Relaxed structures from a DFT study of these cases:
- a Si dangling bond (backed by two O and one Si) with P in place of the Si near the interface of SiO2 on Si(110)
- a Si dangling bond (backed by two O and one Si) near the interface of SiO2 on Si(110)

They can include metastable forms and reference structures, such as a clean host or a free molecule. Learned potentials proposed many of the starting structures, and made any amorphous part.

A periodic cell (H5O73PSi151, charge -2), relaxed in r2SCAN:
230
Lattice="10.8886 0 0 0 11.5491 0 -0.1241 0.8352 31.0585" pbc="T T T"
Si 1.553 4.143 0.549
Si 1.539 0.362 0.637
Si 8.006 6.132 0.644
Si 7.968 2.207 0.651
Si 2.903 6.09 0.702
Si 1.48 7.945 0.692
Si 2.769 9.917 0.726
Si 2.941 2.251 0.788
Si 8.104 9.975 0.829
Si 6.667 0.261 0.862
Si 6.718 4.186 0.866
Si 6.728 8.084 0.87
Si 0.07 4.169 2.448
Si 0.055 0.35 2.51
Si 9.544 2.253 2.454
Si 9.562 6.097 2.459
Si 0.037 8.013 2.565
Si 9.582 9.963 2.638
Si 4.114 6.092 2.716
Si 4.039 9.938 2.713
Si 5.389 0.305 2.787
Si 4.095 2.263 2.806
Si 5.448 4.172 2.801
Si 5.427 8.045 2.788
Si 1.337 0.332 4.521
Si 8.221 2.24 4.465
Si 1.328 4.177 4.489
Si 8.226 6.089 4.466
Si 1.338 8.013 4.548
Si 6.855 0.32 4.603
Si 2.676 2.255 4.631
Si 6.878 4.168 4.622
Si 2.693 6.091 4.571
Si 6.867 8.016 4.618
Si 2.675 9.944 4.595
Si 8.215 9.945 4.569
Si 9.531 2.231 6.433
Si -0.01 4.156 6.433
Si 9.528 6.085 6.439
Si -0.005 0.304 6.463
Si 5.447 0.297 6.498
Si 4.085 2.232 6.514
Si 5.458 4.145 6.502
Si 4.085 6.07 6.479
Si -0.005 7.999 6.48
Si 5.449 7.99 6.502
Si 4.082 9.924 6.493
Si 9.535 9.932 6.506
Si 1.361 0.281 8.393
Si 6.792 0.283 8.423
Si 2.714 2.203 8.416
Si 8.151 2.204 8.355
Si 1.355 4.133 8.369
Si 6.798 4.134 8.424
Si 2.717 6.049 8.391
Si 8.148 6.057 8.358
Si 1.365 7.982 8.403
Si 6.79 7.983 8.432
Si 2.72 9.902 8.411
Si 8.148 9.903 8.404
Si 4.059 2.188 10.34
Si 9.507 2.185 10.281
Si -0.032 4.11 10.276
Si 5.417 4.107 10.33
Si 4.065 6.04 10.321
Si 9.507 6.044 10.283
Si -0.018 7.956 10.319
Si 5.416 7.961 10.346
Si 9.511 9.883 10.32
Si -0.026 11.804 10.299
Si 5.414 11.807 10.326
Si 4.059 9.889 10.351
Si 2.672 2.159 12.233
Si 8.131 2.156 12.19
Si 1.321 4.099 12.209
Si 6.779 4.093 12.245
Si 2.686 6.014 12.223
Si 8.133 6.017 12.197
Si 8.141 9.856 12.232
Si 1.321 11.784 12.238
Si 6.777 11.781 12.24
Si 1.321 7.941 12.267
Si 6.77 7.948 12.276
Si 2.684 9.859 12.27
Si 4.054 2.127 14.133
Si 9.5 2.138 14.097
Si -0.052 4.068 14.123
Si 4.057 6.008 14.133
Si 9.477 6.004 14.119
Si 5.391 4.056 14.152
Si -0.051 7.92 14.192
Si 5.384 7.934 14.199
Si 4.013 9.848 14.227
Si 9.474 9.837 14.173
Si -0.048 11.756 14.161
Si 5.399 11.759 14.152
Si 8.182 2.135 16.025
Si 1.424 4.043 15.964
Si 2.682 6.003 16.025
Si 8.052 5.996 15.986
Si 2.736 2.098 16.062
Si 6.759 4.035 16.065
Si 8.054 9.833 16.054
Si 1.293 11.781 16.104
Si 6.754 11.786 16.073
Si 1.263 7.905 16.172
Si 6.674 7.925 16.178
Si 2.639 9.83 16.17
Si 9.469 5.897 17.82
Si 9.606 2.27 17.925
Si 0.133 4.149 17.859
Si 4.076 2.119 18.008
Si 5.418 4.043 18.012
Si 4.005 5.931 17.956
Si 9.392 9.891 17.96
Si 5.414 11.734 18.006
Si 10.802 11.753 18.023
Si 5.265 7.88 18.136
Si 10.682 7.903 18.076
Si 3.953 9.904 18.159
O 8.553 2.688 19.138
O 8.543 5.45 19.127
H 3.174 2.127 19.202
O 0.937 4.342 19.32
O 3.069 5.918 19.322
O 6.385 11.667 19.35
O 6.326 4.059 19.41
O 8.507 10.05 19.36
O 0.8 11.513 19.41
O 6.089 7.626 19.574
O 3.073 10.175 19.561
Si 7.916 4.07 19.697
Si 1.859 5.341 20.199
Si 1.709 10.564 20.346
Si 7.406 10.81 20.25
P 0.063 7.876 20.402
O 1.015 6.611 20.783
O 0.993 9.16 20.783
Si 6.109 8.14 21.094
O 6.643 9.667 21.112
O 8.269 4.059 21.257
O 8.072 11.849 21.305
O 2.434 4.545 21.481
O 1.883 11.365 21.745
O 4.631 8.166 21.778
O 6.987 7.167 22.072
O 2.995 2.084 22.301
O 4.898 3.932 22.335
Si 3.296 3.666 22.498
Si 8.708 4.561 22.702
Si 7.668 0.801 22.786
O 6.573 1.981 22.773
O 9.19 6.115 22.77
Si 2.035 0.934 22.907
O 9.941 3.678 23.238
Si 8.121 7.244 23.242
O 0.654 1.613 23.422
Si 6.051 3.391 23.353
Si 4.465 8.302 23.38
O 8.434 8.844 23.402
O 8.982 1.248 23.592
O 7.335 4.357 23.568
O 6.986 11.128 23.564
O 3.245 9.279 23.742
H 0.432 9.534 23.936
Si 10.177 2.256 23.975
O 2.905 4.001 24.046
O 4.117 6.839 24
O 5.844 8.868 24.031
Si 7.244 9.674 24.175
O 2.681 11.758 24.21
O 0.837 9.89 24.729
Si 2.418 10.244 24.746
O 5.326 3.255 24.805
O 7.849 6.836 24.81
Si 3.881 3.776 25.331
Si 3.603 6.686 25.533
O 10.121 2.522 25.58
O 2.006 6.953 25.619
O 7.645 9.893 25.726
O 10.289 7.158 25.915
O 9.075 4.88 26.114
O 3.991 5.213 26.079
Si 8.818 6.479 26.066
H 6.751 12.234 26.247
O 3.27 2.662 26.305
O 2.907 10.051 26.278
O 4.363 7.834 26.368
Si 0.812 7.067 26.702
Si 9.479 3.446 26.751
Si 6.828 10.865 26.755
O 5.358 10.255 26.915
Si 4.102 9.28 27.056
O 8.149 2.81 27.428
O 8.129 7.053 27.406
O 1.389 1.324 27.594
Si 2.667 2.292 27.748
O 0.892 5.787 27.666
O 1.048 8.327 27.672
O 10.506 3.609 27.993
O 7.521 10.851 28.212
O 9.891 12.035 28.356
O 2.203 3.66 28.485
O 9.726 9.431 28.516
O 3.763 1.507 28.645
Si 0.821 4.495 28.61
O 3.895 8.934 28.622
O 7.398 4.979 28.699
Si 7.47 3.382 28.79
Si 7.432 6.579 28.783
Si 0.565 12.138 28.773
O 5.946 2.869 28.855
O 5.923 7.171 28.857
Si 0.405 9.193 28.861
O 1.149 10.633 28.919
Si 8.964 10.81 28.896
Si 4.79 8.033 29.643
Si 4.828 2.092 29.718
O 8.329 2.952 30.103
O 8.318 7.021 30.075
O 0.7 1.353 30.192
O 0.593 4.899 30.156
O 0.537 8.526 30.32
O 3.785 7.043 30.435
O 8.868 10.913 30.494
O 5.561 0.936 30.57
O 5.559 9.036 30.641
H 3.574 10.757 30.631
O 4.028 3.086 30.705
H 5.636 5.077 30.789

A periodic cell (H5O73PSi151), relaxed in r2SCAN:
230
Lattice="10.8886 0 0 0 11.5491 0 -0.1241 0.8352 31.0585" pbc="T T T"
Si 1.529 4.102 0.532
Si 1.505 0.319 0.612
Si 7.931 2.161 0.624
Si 7.964 6.085 0.633
Si 2.873 6.051 0.678
Si 1.442 7.901 0.672
Si 2.729 9.872 0.703
Si 6.634 0.211 0.833
Si 2.911 2.203 0.765
Si 6.677 4.136 0.845
Si 8.075 9.927 0.806
Si 6.692 8.038 0.855
Si 9.508 2.202 2.43
Si 0.036 4.118 2.432
Si 9.524 6.042 2.445
Si 0.019 0.3 2.492
Si 0 7.96 2.55
Si 9.548 9.91 2.619
Si 4.077 6.043 2.696
Si 3.999 9.886 2.691
Si 5.352 0.251 2.763
Si 4.058 2.209 2.787
Si 5.407 4.121 2.78
Si 5.388 7.996 2.773
Si 8.191 2.197 4.448
Si 1.3 0.283 4.505
Si 1.293 4.128 4.473
Si 8.194 6.043 4.455
Si 1.304 7.965 4.53
Si 6.823 0.272 4.576
Si 2.643 2.207 4.617
Si 6.841 4.122 4.596
Si 2.66 6.045 4.556
Si 6.835 7.972 4.597
Si 2.642 9.898 4.579
Si 8.187 9.901 4.555
Si 9.505 2.196 6.417
Si 10.855 4.127 6.425
Si 9.502 6.051 6.427
Si 5.43 0.277 6.479
Si 10.861 0.276 6.454
Si 4.063 2.204 6.493
Si 5.439 4.124 6.489
Si 4.063 6.043 6.459
Si 5.431 7.97 6.49
Si 10.861 7.969 6.472
Si 4.061 9.899 6.469
Si 9.512 9.898 6.49
Si 1.35 0.274 8.377
Si 6.779 0.274 8.405
Si 2.707 2.201 8.409
Si 8.141 2.199 8.352
Si 1.342 4.124 8.355
Si 6.782 4.124 8.412
Si 2.71 6.046 8.386
Si 8.138 6.051 8.36
Si 1.351 7.97 8.39
Si 6.776 7.973 8.42
Si 2.712 9.897 8.404
Si 8.138 9.897 8.402
Si 4.06 2.199 10.333
Si 9.508 2.196 10.275
Si -0.023 4.126 10.282
Si 5.423 4.124 10.333
Si 4.064 6.049 10.316
Si 9.507 6.053 10.281
Si -0.01 7.972 10.32
Si 4.061 9.896 10.342
Si 9.514 9.894 10.313
Si -0.017 11.82 10.303
Si 5.421 11.822 10.328
Si 5.424 7.974 10.35
Si 2.687 2.197 12.243
Si 8.146 2.194 12.201
Si 1.335 4.13 12.213
Si 6.792 4.125 12.246
Si 2.702 6.052 12.233
Si 8.151 6.054 12.211
Si 8.163 9.895 12.24
Si 1.335 11.815 12.241
Si 6.792 11.81 12.239
Si 1.34 7.976 12.265
Si 6.79 7.982 12.277
Si 2.703 9.899 12.274
Si 4.077 2.182 14.139
Si 9.524 2.191 14.103
Si -0.023 4.123 14.137
Si 4.086 6.066 14.14
Si 9.505 6.06 14.131
Si 5.42 4.114 14.165
Si -0.015 7.974 14.205
Si 5.42 7.993 14.21
Si 4.042 9.902 14.227
Si 9.504 9.888 14.178
Si -0.019 11.814 14.171
Si 5.428 11.818 14.16
Si 8.217 2.199 16.037
Si 1.459 4.107 15.973
Si 2.715 6.068 16.034
Si 8.085 6.06 16.003
Si 2.769 2.163 16.077
Si 6.793 4.098 16.076
Si 8.091 9.895 16.067
Si 1.327 11.843 16.114
Si 6.794 11.848 16.075
Si 1.293 7.965 16.183
Si 6.71 7.987 16.19
Si 2.671 9.891 16.179
Si 9.502 5.955 17.838
Si 9.642 2.327 17.94
Si 0.167 4.207 17.872
Si 4.116 2.179 18.021
Si 5.449 4.109 18.027
Si 4.03 5.99 17.97
Si 9.424 9.941 17.978
Si -0.054 11.806 18.044
Si 5.456 11.796 18.014
Si 10.716 7.957 18.093
Si 5.292 7.937 18.153
Si 3.995 9.966 18.161
O 8.575 2.751 19.131
O 8.576 5.508 19.138
H 3.208 2.187 19.209
O 0.974 4.394 19.32
O 3.088 5.978 19.322
O 6.425 11.714 19.345
O 6.358 4.126 19.414
O 8.531 10.093 19.363
O 0.84 11.557 19.41
O 3.125 10.255 19.55
O 6.099 7.665 19.585
Si 7.947 4.129 19.717
Si 1.892 5.386 20.216
Si 7.428 10.847 20.266
P 0.113 7.932 20.428
Si 1.759 10.617 20.354
O 1.039 6.651 20.794
O 1.075 9.191 20.751
Si 6.109 8.178 21.113
O 6.649 9.703 21.104
O 8.298 4.1 21.268
O 8.089 11.884 21.315
O 2.469 4.578 21.479
O 1.936 11.413 21.739
O 4.625 8.207 21.779
O 6.984 7.196 22.08
O 3.022 2.115 22.313
O 4.917 3.968 22.347
Si 3.317 3.696 22.51
Si 8.724 4.592 22.726
Si 7.679 0.83 22.8
O 6.582 2.009 22.776
O 9.192 6.151 22.784
Si 2.056 0.966 22.92
O 9.959 3.712 23.256
Si 8.112 7.27 23.259
O 0.672 1.651 23.41
Si 6.062 3.414 23.368
Si 4.445 8.329 23.386
O 8.418 8.866 23.429
O 8.994 1.282 23.596
O 7.349 4.377 23.581
O 6.992 11.157 23.572
O 3.211 9.283 23.756
Si 10.196 2.279 23.975
O 4.11 6.856 23.993
O 5.823 8.904 24.031
O 2.91 4.031 24.052
Si 7.227 9.702 24.189
O 2.689 11.787 24.227
H 0.372 9.22 24.611
O 0.79 10.083 24.597
Si 2.39 10.274 24.742
O 5.328 3.272 24.816
O 7.838 6.845 24.823
Si 3.88 3.79 25.338
Si 3.6 6.694 25.527
O 10.139 2.529 25.583
O 1.998 6.962 25.619
O 7.606 9.911 25.747
O 10.289 7.165 25.915
O 9.081 4.882 26.12
O 3.984 5.226 26.089
Si 8.812 6.477 26.067
O 3.256 2.672 26.305
O 2.863 10.03 26.278
H 6.712 12.253 26.28
O 4.361 7.841 26.362
Si 9.469 3.438 26.743
Si 0.809 7.031 26.711
Si 6.785 10.879 26.773
O 5.312 10.277 26.939
Si 4.072 9.279 27.052
O 8.129 2.8 27.404
O 8.129 7.037 27.418
O 1.367 1.297 27.578
Si 2.646 2.267 27.732
O 0.888 5.744 27.656
O 1.029 8.293 27.683
O 10.475 3.583 28.008
O 7.481 10.843 28.233
O 9.862 12.013 28.349
O 2.178 3.616 28.506
O 9.696 9.408 28.497
O 3.737 1.469 28.628
Si 0.8 4.458 28.607
O 3.861 8.908 28.618
O 7.368 4.952 28.705
O 5.926 2.832 28.848
Si 7.447 3.353 28.767
Si 7.411 6.551 28.775
Si 0.538 12.113 28.752
O 5.903 7.145 28.855
Si 0.37 9.169 28.853
O 1.117 10.606 28.923
Si 8.935 10.787 28.884
Si 4.757 8.001 29.624
Si 4.805 2.047 29.693
O 8.3 2.913 30.088
O 8.291 6.984 30.08
O 0.669 1.325 30.178
O 0.565 4.876 30.152
O 0.486 8.496 30.316
O 3.758 7.003 30.422
O 5.531 0.884 30.549
O 8.857 10.869 30.492
O 5.515 8.998 30.643
H 3.545 10.706 30.618
O 4.011 3.029 30.705
H 5.59 5.032 30.775

A periodic cell (H5O73PSi151), relaxed in r2SCAN:
230
Lattice="10.8886 0 0 0 11.5491 0 -0.1241 0.8352 31.0585" pbc="T T T"
Si 1.524 4.103 0.529
Si 1.506 0.32 0.613
Si 7.928 2.159 0.629
Si 7.961 6.085 0.631
Si 2.869 6.051 0.681
Si 1.441 7.902 0.664
Si 2.728 9.872 0.703
Si 6.63 0.209 0.835
Si 2.908 2.206 0.767
Si 6.675 4.135 0.846
Si 8.072 9.927 0.805
Si 6.689 8.038 0.853
Si 9.506 2.201 2.433
Si 0.032 4.118 2.431
Si 9.522 6.042 2.444
Si 0.017 0.3 2.492
Si -0.002 7.961 2.544
Si 9.545 9.91 2.619
Si 4.074 6.043 2.698
Si 3.996 9.886 2.692
Si 5.349 0.251 2.765
Si 4.055 2.21 2.788
Si 5.405 4.122 2.782
Si 5.386 7.996 2.773
Si 8.188 2.197 4.45
Si 1.297 0.283 4.505
Si 1.29 4.128 4.472
Si 8.193 6.044 4.454
Si 1.3 7.965 4.527
Si 6.821 0.272 4.577
Si 2.64 2.208 4.618
Si 6.84 4.122 4.597
Si 2.657 6.045 4.556
Si 6.832 7.972 4.597
Si 2.639 9.898 4.579
Si 8.185 9.901 4.556
Si 9.503 2.197 6.418
Si 10.853 4.127 6.425
Si 9.5 6.051 6.426
Si 5.428 0.277 6.48
Si 10.859 0.276 6.455
Si 4.061 2.204 6.494
Si 5.437 4.124 6.489
Si 4.061 6.044 6.459
Si 5.429 7.97 6.49
Si 10.859 7.969 6.47
Si 4.059 9.899 6.47
Si 9.51 9.898 6.49
Si 1.348 0.274 8.378
Si 6.777 0.274 8.405
Si 2.705 2.202 8.409
Si 8.139 2.199 8.353
Si 1.34 4.124 8.355
Si 6.781 4.124 8.412
Si 2.709 6.046 8.386
Si 8.137 6.052 8.36
Si 1.349 7.971 8.389
Si 6.774 7.973 8.42
Si 2.71 9.897 8.405
Si 8.137 9.897 8.402
Si 4.059 2.199 10.333
Si 9.507 2.196 10.275
Si -0.024 4.127 10.282
Si 5.421 4.124 10.334
Si 4.062 6.049 10.316
Si 9.506 6.054 10.281
Si -0.011 7.973 10.319
Si 4.06 9.896 10.343
Si 9.513 9.894 10.313
Si -0.018 11.821 10.304
Si 5.419 11.822 10.329
Si 5.423 7.975 10.351
Si 2.686 2.198 12.244
Si 8.146 2.194 12.202
Si 1.334 4.13 12.214
Si 6.792 4.125 12.246
Si 2.701 6.052 12.234
Si 8.151 6.054 12.211
Si 8.162 9.895 12.24
Si 1.334 11.816 12.241
Si 6.792 11.81 12.24
Si 1.339 7.976 12.265
Si 6.789 7.983 12.277
Si 2.702 9.899 12.275
Si 4.077 2.182 14.14
Si 9.523 2.191 14.105
Si -0.023 4.123 14.138
Si 4.086 6.066 14.139
Si 9.505 6.06 14.131
Si 5.421 4.114 14.166
Si -0.016 7.975 14.205
Si 5.419 7.993 14.209
Si 4.041 9.903 14.228
Si 9.503 9.889 14.178
Si -0.019 11.814 14.172
Si 5.427 11.819 14.161
Si 8.215 2.198 16.039
Si 1.46 4.108 15.974
Si 2.717 6.068 16.034
Si 8.085 6.061 16.003
Si 2.771 2.164 16.078
Si 6.794 4.098 16.077
Si 8.09 9.896 16.066
Si 1.328 11.844 16.115
Si 6.79 11.847 16.078
Si 1.296 7.965 16.182
Si 6.709 7.988 16.189
Si 2.673 9.892 16.182
Si 9.504 5.955 17.837
Si 9.641 2.328 17.94
Si 0.168 4.207 17.872
Si 4.116 2.18 18.024
Si 5.452 4.109 18.028
Si 4.032 5.99 17.969
Si 9.425 9.942 17.976
Si -0.054 11.808 18.043
Si 5.453 11.794 18.02
Si 10.718 7.959 18.089
Si 5.295 7.937 18.154
Si 3.991 9.962 18.17
O 8.576 2.752 19.132
O 8.577 5.509 19.136
H 3.207 2.19 19.211
O 0.974 4.394 19.32
O 3.09 5.976 19.322
O 6.428 11.715 19.347
O 6.36 4.127 19.415
O 8.534 10.092 19.362
O 0.837 11.558 19.414
O 6.109 7.664 19.58
O 3.111 10.24 19.558
Si 7.949 4.131 19.717
Si 1.895 5.385 20.215
Si 7.432 10.846 20.265
P 0.106 7.923 20.422
Si 1.748 10.613 20.359
O 1.044 6.653 20.792
O 1.046 9.197 20.774
Si 6.12 8.174 21.109
O 6.653 9.702 21.102
O 8.305 4.103 21.267
O 8.098 11.879 21.315
O 2.472 4.577 21.479
O 4.637 8.197 21.776
O 1.913 11.402 21.753
O 7.001 7.197 22.073
O 3.019 2.111 22.304
O 4.921 3.959 22.342
Si 3.321 3.692 22.508
Si 8.728 4.59 22.727
Si 7.686 0.825 22.8
O 6.592 2.005 22.774
O 9.201 6.147 22.79
Si 2.06 0.966 22.925
O 9.96 3.704 23.254
Si 8.121 7.268 23.261
O 0.676 1.643 23.424
Si 6.066 3.409 23.366
Si 4.458 8.323 23.383
O 8.431 8.867 23.426
O 9.004 1.268 23.596
O 7.351 4.375 23.578
O 6.998 11.151 23.569
O 3.23 9.292 23.741
H 0.415 9.55 23.944
Si 10.196 2.276 23.982
O 2.915 4.022 24.049
O 4.115 6.854 23.99
O 5.836 8.896 24.028
Si 7.237 9.698 24.191
O 2.697 11.778 24.222
O 0.823 9.932 24.723
Si 2.408 10.262 24.747
O 5.332 3.264 24.812
O 7.829 6.846 24.819
Si 3.886 3.786 25.337
Si 3.598 6.69 25.523
O 10.133 2.526 25.587
O 1.997 6.942 25.606
O 7.615 9.912 25.747
O 10.275 7.14 25.914
O 9.047 4.87 26.112
O 3.997 5.223 26.082
Si 8.8 6.47 26.066
O 3.26 2.671 26.304
O 2.884 10.055 26.283
H 6.704 12.245 26.277
O 4.35 7.842 26.359
Si 9.461 3.439 26.745
Si 0.803 7.047 26.688
Si 6.79 10.874 26.776
O 5.327 10.256 26.955
Si 4.073 9.277 27.058
O 8.131 2.788 27.414
O 8.113 7.032 27.414
O 1.364 1.307 27.577
Si 2.644 2.276 27.732
O 0.891 5.769 27.658
O 1.033 8.308 27.661
O 10.474 3.602 28.001
O 7.488 10.851 28.234
O 9.865 12.017 28.353
O 2.177 3.63 28.496
O 9.699 9.411 28.499
O 3.73 1.476 28.631
Si 0.801 4.478 28.598
O 3.854 8.902 28.621
O 7.369 4.946 28.71
Si 7.447 3.348 28.774
Si 7.404 6.546 28.775
Si 0.378 9.172 28.839
Si 0.542 12.117 28.751
O 5.925 2.829 28.852
O 5.895 7.136 28.858
O 1.123 10.611 28.919
Si 8.941 10.789 28.887
Si 4.753 7.995 29.626
Si 4.801 2.049 29.697
O 8.3 2.909 30.094
O 0.565 4.881 30.149
O 8.286 6.984 30.078
O 0.673 1.329 30.179
O 0.499 8.495 30.301
O 3.756 6.999 30.428
O 8.859 10.871 30.495
O 5.523 0.884 30.554
O 5.513 8.995 30.642
H 3.546 10.707 30.62
O 4.008 3.034 30.707
H 5.587 5.03 30.777

A periodic cell (H5O73PSi151, charge +1, net moment 1 μB), relaxed in r2SCAN:
230
Lattice="10.8886 0 0 0 11.5491 0 -0.1241 0.8352 31.0585" pbc="T T T"
Si 1.526 4.104 0.523
Si 1.503 0.322 0.601
Si 7.93 2.162 0.615
Si 7.962 6.087 0.625
Si 2.873 6.051 0.67
Si 1.439 7.904 0.663
Si 2.729 9.872 0.694
Si 6.63 0.213 0.827
Si 2.913 2.205 0.757
Si 6.675 4.139 0.839
Si 6.688 8.043 0.848
Si 8.075 9.93 0.797
Si 9.506 2.206 2.423
Si 0.035 4.118 2.425
Si 9.521 6.046 2.44
Si 0.02 0.3 2.485
Si 0 7.96 2.545
Si 9.545 9.914 2.613
Si 4.074 6.048 2.691
Si 3.994 9.89 2.684
Si 5.351 0.251 2.759
Si 4.054 2.213 2.782
Si 5.407 4.121 2.775
Si 5.389 7.996 2.771
Si 8.191 2.196 4.439
Si 8.195 6.043 4.449
Si 1.297 0.287 4.498
Si 1.29 4.133 4.465
Si 1.3 7.969 4.526
Si 6.819 0.276 4.572
Si 2.643 2.206 4.613
Si 6.838 4.127 4.594
Si 2.661 6.043 4.551
Si 6.831 7.976 4.596
Si 2.643 9.896 4.575
Si 8.188 9.9 4.55
Si 10.862 0.273 6.45
Si 9.501 2.201 6.411
Si 10.856 4.124 6.419
Si 9.499 6.055 6.423
Si 5.43 0.275 6.478
Si 4.059 2.208 6.491
Si 5.439 4.122 6.487
Si 4.059 6.048 6.457
Si 5.432 7.969 6.49
Si 10.861 7.967 6.468
Si 4.057 9.903 6.469
Si 9.508 9.902 6.488
Si 8.143 2.196 8.35
Si 1.344 0.28 8.377
Si 6.775 0.278 8.404
Si 2.707 2.2 8.408
Si 1.337 4.129 8.354
Si 6.779 4.128 8.411
Si 2.709 6.045 8.384
Si 8.14 6.049 8.358
Si 1.345 7.976 8.391
Si 6.772 7.978 8.422
Si 2.711 9.895 8.405
Si 8.14 9.895 8.402
Si 4.056 2.203 10.334
Si 9.504 2.201 10.276
Si -0.022 4.124 10.282
Si 5.422 4.122 10.333
Si 4.059 6.054 10.317
Si 9.503 6.058 10.284
Si -0.012 7.971 10.322
Si 4.056 9.902 10.345
Si 9.509 9.899 10.318
Si -0.017 11.819 10.306
Si 5.421 11.82 10.33
Si 5.423 7.973 10.352
Si 2.688 2.196 12.247
Si 8.144 2.195 12.203
Si 1.332 4.135 12.216
Si 6.786 4.13 12.249
Si 2.701 6.052 12.235
Si 8.147 6.054 12.211
Si 8.16 9.896 12.245
Si 1.33 11.82 12.246
Si 6.787 11.816 12.244
Si 1.335 7.98 12.269
Si 6.784 7.989 12.282
Si 2.701 9.898 12.279
Si 4.072 2.188 14.147
Si 9.519 2.197 14.107
Si -0.024 4.125 14.14
Si 4.082 6.071 14.144
Si 9.499 6.066 14.134
Si 5.418 4.116 14.17
Si -0.02 7.977 14.207
Si 5.417 7.994 14.214
Si 4.036 9.908 14.234
Si 9.5 9.896 14.184
Si -0.021 11.818 14.177
Si 5.425 11.819 14.166
Si 8.214 2.204 16.041
Si 1.454 4.115 15.978
Si 2.712 6.073 16.037
Si 8.078 6.063 16.001
Si 2.767 2.168 16.085
Si 6.786 4.104 16.083
Si 8.085 9.898 16.069
Si 1.322 11.851 16.12
Si 6.79 11.856 16.08
Si 1.289 7.971 16.188
Si 6.704 7.994 16.197
Si 2.667 9.897 16.185
Si 9.495 5.96 17.84
Si 9.635 2.335 17.947
Si 0.163 4.211 17.88
Si 4.111 2.184 18.03
Si 5.443 4.115 18.038
Si 4.025 5.998 17.975
Si 9.417 9.953 17.985
Si 5.454 11.801 18.021
Si 10.701 7.964 18.082
Si -0.059 11.815 18.051
Si 5.289 7.943 18.162
Si 3.992 9.972 18.168
O 8.562 2.76 19.127
O 8.566 5.516 19.134
H 3.2 2.187 19.215
O 0.97 4.399 19.324
O 3.075 5.99 19.319
O 6.429 11.719 19.343
O 6.351 4.137 19.421
O 8.528 10.093 19.368
O 0.837 11.563 19.413
O 6.097 7.672 19.587
O 3.119 10.261 19.55
Si 7.941 4.138 19.724
Si 1.889 5.39 20.222
Si 7.426 10.852 20.273
P 0.117 7.941 20.429
Si 1.758 10.628 20.36
O 1.073 9.195 20.746
O 1.03 6.66 20.789
Si 6.105 8.183 21.119
O 6.643 9.709 21.104
O 8.308 4.11 21.268
O 8.091 11.891 21.315
O 2.469 4.588 21.482
O 1.933 11.419 21.743
O 4.62 8.211 21.779
O 6.984 7.202 22.079
O 3.022 2.122 22.306
O 4.918 3.976 22.346
Si 3.32 3.701 22.513
Si 8.727 4.602 22.73
Si 7.681 0.84 22.802
O 6.587 2.019 22.772
O 9.193 6.163 22.782
Si 2.059 0.976 22.923
O 9.962 3.723 23.259
Si 8.109 7.277 23.261
O 0.676 1.663 23.41
Si 6.064 3.422 23.368
Si 4.441 8.335 23.387
O 8.414 8.873 23.429
O 8.999 1.29 23.591
O 7.35 4.388 23.579
O 6.993 11.166 23.57
O 3.205 9.288 23.756
Si 10.198 2.287 23.975
O 4.111 6.861 23.993
O 5.82 8.913 24.027
O 2.911 4.033 24.053
Si 7.223 9.711 24.189
O 2.694 11.794 24.226
H 0.359 9.243 24.64
O 0.787 10.1 24.591
Si 2.387 10.282 24.741
O 5.331 3.278 24.816
O 7.836 6.85 24.823
Si 3.883 3.795 25.339
Si 3.601 6.698 25.526
O 10.141 2.532 25.583
O 1.998 6.964 25.618
O 7.599 9.919 25.748
O 10.289 7.169 25.912
O 9.08 4.886 26.119
O 3.986 5.231 26.09
Si 8.812 6.481 26.064
H 6.703 0.713 26.282
O 3.26 2.677 26.307
O 2.857 10.034 26.277
O 4.359 7.847 26.363
Si 9.469 3.442 26.739
Si 0.809 7.033 26.707
Si 6.776 10.887 26.773
O 5.305 10.284 26.946
Si 4.066 9.284 27.05
O 8.127 2.804 27.4
O 8.13 7.039 27.417
O 1.367 1.298 27.574
Si 2.645 2.269 27.729
O 0.888 5.747 27.656
O 1.025 8.295 27.681
O 10.471 3.585 28.008
O 7.475 10.851 28.234
O 9.859 12.016 28.343
O 2.175 3.615 28.51
O 9.69 9.411 28.499
O 3.732 1.47 28.63
Si 0.798 4.459 28.602
O 3.853 8.911 28.617
O 7.366 4.955 28.713
Si 0.535 12.114 28.744
O 5.928 2.831 28.848
Si 7.447 3.356 28.761
Si 7.41 6.554 28.77
Si 0.365 9.171 28.848
O 5.903 7.149 28.855
O 1.113 10.608 28.927
Si 8.931 10.792 28.877
Si 4.754 8.003 29.616
Si 4.804 2.047 29.688
O 8.3 2.915 30.085
O 8.289 6.99 30.078
O 0.664 1.327 30.174
O 0.56 4.876 30.15
O 0.482 8.495 30.313
O 3.757 7.003 30.42
O 5.526 0.883 30.55
O 8.856 10.879 30.488
O 5.507 8.998 30.644
H 3.549 10.711 30.613
O 4.017 3.031 30.706
H 5.582 5.031 30.774
